Relaxed structures: Fr3KBrCl3

In Fr3KBrCl3, every K atom was replaced by Na, Rb or Cs. Each began in the structure of Fr3KBrCl3, and the atoms and the lattice relaxed within its symmetry.

Fr3KBrCl3 (Amm2), relaxed in r2SCAN+rVV10 (VASP):
{"group": "Amm2", "cell": {"a": 4.872, "b": 13.962, "c": 9.868}, "sites": [["Br", "2b", 0.5, 0, 0.2724], ["Cl", "2b", 0.5, 0, 0.7251], ["Cl", "4d", 0, 0.2374, 0.5011], ["Fr", "2a", 0, 0, 0.9915], ["Fr", "4e", 0.5, 0.2455, 0.751], ["K", "2a", 0, 0, 0.5068]]}

Fr3KBrCl3 (Amm2), relaxed in mBEEF (VASP):
{"group": "Amm2", "cell": {"a": 4.971, "b": 14.204, "c": 10.008}, "sites": [["Br", "2b", 0.5, 0, 0.2721], ["Cl", "2b", 0.5, 0, 0.7273], ["Cl", "4d", 0, 0.2386, 0.5006], ["Fr", "2a", 0, 0, 0.9927], ["Fr", "4e", 0.5, 0.2458, 0.7501], ["K", "2a", 0, 0, 0.5066]]}

Fr3NaBrCl3 (Amm2), relaxed in PBEsol (VASP):
{"group": "Amm2", "cell": {"a": 4.802, "b": 13.697, "c": 9.59}, "sites": [["Br", "2b", 0.5, 0, 0.2837], ["Cl", "2b", 0.5, 0, 0.7241], ["Cl", "4d", 0, 0.222, 0.4994], ["Fr", "2a", 0, 0, 0.9934], ["Fr", "4e", 0.5, 0.2452, 0.7494], ["Na", "2a", 0, 0, 0.5012]]}

Fr3NaBrCl3 (Amm2), relaxed in r2SCAN (VASP):
{"group": "Amm2", "cell": {"a": 4.88, "b": 13.881, "c": 9.684}, "sites": [["Br", "2b", 0.5, 0, 0.2847], ["Cl", "2b", 0.5, 0, 0.7249], ["Cl", "4d", 0, 0.2145, 0.4995], ["Fr", "2a", 0, 0, 0.9932], ["Fr", "4e", 0.5, 0.2451, 0.7495], ["Na", "2a", 0, 0, 0.4993]]}

Fr3NaBrCl3 (Amm2), relaxed in mBEEF (VASP):
{"group": "Amm2", "cell": {"a": 4.946, "b": 13.924, "c": 9.687}, "sites": [["Br", "2b", 0.5, 0, 0.2868], ["Cl", "2b", 0.5, 0, 0.7383], ["Cl", "4d", 0, 0.2087, 0.4966], ["Fr", "2a", 0, 0, 0.9966], ["Fr", "4e", 0.5, 0.2448, 0.7454], ["Na", "2a", 0, 0, 0.4943]]}

Fr3RbBrCl3 (Amm2), relaxed in PBEsol (VASP):
{"group": "Amm2", "cell": {"a": 4.926, "b": 14.037, "c": 9.897}, "sites": [["Br", "2b", 0.5, 0, 0.2632], ["Cl", "2b", 0.5, 0, 0.7373], ["Cl", "4d", 0, 0.2437, 0.4999], ["Fr", "2a", 0, 0, 0.9931], ["Fr", "4e", 0.5, 0.2459, 0.7496], ["Rb", "2a", 0, 0, 0.5074]]}

Fr3RbBrCl3 (Amm2), relaxed in r2SCAN (VASP):
{"group": "Amm2", "cell": {"a": 4.991, "b": 14.242, "c": 10.057}, "sites": [["Br", "2b", 0.5, 0, 0.2648], ["Cl", "2b", 0.5, 0, 0.7354], ["Cl", "4d", 0, 0.2428, 0.5], ["Fr", "2a", 0, 0, 0.9928], ["Fr", "4e", 0.5, 0.2458, 0.7497], ["Rb", "2a", 0, 0, 0.5075]]}

Fr3RbBrCl3 (Amm2), relaxed in mBEEF (VASP):
{"group": "Amm2", "cell": {"a": 5.034, "b": 14.326, "c": 10.101}, "sites": [["Br", "2b", 0.5, 0, 0.264], ["Cl", "2b", 0.5, 0, 0.7358], ["Cl", "4d", 0, 0.2431, 0.5003], ["Fr", "2a", 0, 0, 0.9927], ["Fr", "4e", 0.5, 0.2459, 0.7499], ["Rb", "2a", 0, 0, 0.5072]]}

Fr3CsBrCl3 (Amm2), relaxed in PBEsol (VASP):
{"group": "Amm2", "cell": {"a": 4.994, "b": 14.17, "c": 10.016}, "sites": [["Br", "2b", 0.5, 0, 0.2537], ["Cl", "2b", 0.5, 0, 0.7467], ["Cl", "4d", 0, 0.2479, 0.4998], ["Cs", "2a", 0, 0, 0.5081], ["Fr", "2a", 0, 0, 0.993], ["Fr", "4e", 0.5, 0.246, 0.7495]]}

Fr3CsBrCl3 (Amm2), relaxed in r2SCAN (VASP):
{"group": "Amm2", "cell": {"a": 5.075, "b": 14.395, "c": 10.179}, "sites": [["Br", "2b", 0.5, 0, 0.2543], ["Cl", "2b", 0.5, 0, 0.7459], ["Cl", "4d", 0, 0.2481, 0.4999], ["Cs", "2a", 0, 0, 0.5083], ["Fr", "2a", 0, 0, 0.9921], ["Fr", "4e", 0.5, 0.2459, 0.7498]]}

Fr3CsBrCl3 (Amm2), relaxed in r2SCAN+rVV10 (VASP):
{"group": "Amm2", "cell": {"a": 5.004, "b": 14.225, "c": 10.084}, "sites": [["Br", "2b", 0.5, 0, 0.2552], ["Cl", "2b", 0.5, 0, 0.7463], ["Cl", "4d", 0, 0.2481, 0.4994], ["Cs", "2a", 0, 0, 0.5091], ["Fr", "2a", 0, 0, 0.992], ["Fr", "4e", 0.5, 0.2458, 0.7493]]}

Fr3CsBrCl3 (Amm2), relaxed in mBEEF (VASP):
{"group": "Amm2", "cell": {"a": 5.118, "b": 14.489, "c": 10.232}, "sites": [["Br", "2b", 0.5, 0, 0.2534], ["Cl", "2b", 0.5, 0, 0.7464], ["Cl", "4d", 0, 0.2485, 0.5001], ["Cs", "2a", 0, 0, 0.5078], ["Fr", "2a", 0, 0, 0.9922], ["Fr", "4e", 0.5, 0.2462, 0.7499]]}

Fr3RbBrCl3 (Amm2), held on the lattice of Fr3KBrCl3, relaxed in HSE06 (VASP):
{"group": "Amm2", "cell": {"a": 4.973, "b": 14.214, "c": 10.005}, "sites": [["Br", "2b", 0.5, 0, 0.2633], ["Cl", "2b", 0.5, 0, 0.7365], ["Cl", "4d", 0, 0.2436, 0.5002], ["Fr", "2a", 0, 0, 0.9927], ["Fr", "4e", 0.5, 0.246, 0.7499], ["Rb", "2a", 0, 0, 0.5074]]}

Fr3RbBrCl3 (Amm2), held on the lattice of Fr3KBrCl3, relaxed in PBEsol (VASP):
{"group": "Amm2", "cell": {"a": 4.876, "b": 13.935, "c": 9.81}, "sites": [["Br", "2b", 0.5, 0, 0.2637], ["Cl", "2b", 0.5, 0, 0.7367], ["Cl", "4d", 0, 0.2433, 0.4998], ["Fr", "2a", 0, 0, 0.993], ["Fr", "4e", 0.5, 0.2458, 0.7496], ["Rb", "2a", 0, 0, 0.5077]]}

Fr3RbBrCl3 (Amm2), held on the lattice of Fr3KBrCl3, relaxed in r2SCAN (VASP):
{"group": "Amm2", "cell": {"a": 4.933, "b": 14.124, "c": 9.966}, "sites": [["Br", "2b", 0.5, 0, 0.2653], ["Cl", "2b", 0.5, 0, 0.7348], ["Cl", "4d", 0, 0.2424, 0.5], ["Fr", "2a", 0, 0, 0.9926], ["Fr", "4e", 0.5, 0.2457, 0.7498], ["Rb", "2a", 0, 0, 0.5078]]}

Fr3RbBrCl3 (Amm2), held on the lattice of Fr3KBrCl3, relaxed in mBEEF (VASP):
{"group": "Amm2", "cell": {"a": 4.972, "b": 14.205, "c": 10.007}, "sites": [["Br", "2b", 0.5, 0, 0.2642], ["Cl", "2b", 0.5, 0, 0.7354], ["Cl", "4d", 0, 0.2429, 0.5003], ["Fr", "2a", 0, 0, 0.9926], ["Fr", "4e", 0.5, 0.2459, 0.7499], ["Rb", "2a", 0, 0, 0.5074]]}
